Relaxed structures: Ba3Lu2Se6

In Ba3Lu2Se6, every Lu atom was replaced by In or Gd. Each began in the structure of Ba3Lu2Se6, and the atoms and the lattice relaxed within its symmetry.

Ba3Lu2Se6 (I4/mmm), relaxed in PBEsol (VASP):
{"group": "I4/mmm", "cell": {"a": 5.234, "c": 25.578}, "sites": [["Ba", "2a", 0, 0, 0], ["Ba", "4e", 0, 0, 0.1735], ["Lu", "4e", 0, 0, 0.3972], ["Se", "4e", 0, 0, 0.2968], ["Se", "8g", 0, 0.5, 0.0801]]}

Ba3Lu2Se6 (I4/mmm), relaxed in vdW-DF-C09 (SIESTA):
{"group": "I4/mmm", "cell": {"a": 5.243, "c": 25.67}, "sites": [["Ba", "2a", 0, 0, 0], ["Ba", "4e", 0, 0, 0.1734], ["Lu", "4e", 0, 0, 0.3975], ["Se", "4e", 0, 0, 0.2972], ["Se", "8g", 0, 0.5, 0.08]]}

Ba3In2Se6 (I4/mmm), unstable to distortion according to a learned potential, relaxed in PBEsol (VASP):
{"group": "I4/mmm", "cell": {"a": 5.12, "c": 26.252}, "sites": [["Ba", "2a", 0, 0, 0], ["Ba", "4e", 0, 0, 0.1725], ["In", "4e", 0, 0, 0.3895], ["Se", "4e", 0, 0, 0.2935], ["Se", "8g", 0, 0.5, 0.0804]]}

Ba3In2Se6 (I4/mmm), unstable to distortion according to a learned potential, relaxed in r2SCAN (VASP):
{"group": "I4/mmm", "cell": {"a": 5.18, "c": 26.555}, "sites": [["Ba", "2a", 0, 0, 0], ["Ba", "4e", 0, 0, 0.1732], ["In", "4e", 0, 0, 0.3904], ["Se", "4e", 0, 0, 0.2951], ["Se", "8g", 0, 0.5, 0.0809]]}

Ba3In2Se6 (I4/mmm), unstable to distortion according to a learned potential, relaxed in vdW-DF-C09 (SIESTA):
{"group": "I4/mmm", "cell": {"a": 5.152, "c": 26.408}, "sites": [["Ba", "2a", 0, 0, 0], ["Ba", "4e", 0, 0, 0.1724], ["In", "4e", 0, 0, 0.3899], ["Se", "4e", 0, 0, 0.2936], ["Se", "8g", 0, 0.5, 0.0799]]}

Ba3Gd2Se6 (I4/mmm), held on the lattice of Ba3Lu2Se6, spin-polarized, relaxed in PBEsol (VASP):
{"group": "I4/mmm", "cell": {"a": 5.234, "c": 25.577}, "sites": [["Ba", "2a", 0, 0, 0], ["Ba", "4e", 0, 0, 0.1732], ["Gd", "4e", 0, 0, 0.3973], ["Se", "4e", 0, 0, 0.2944], ["Se", "8g", 0, 0.5, 0.0773]]}
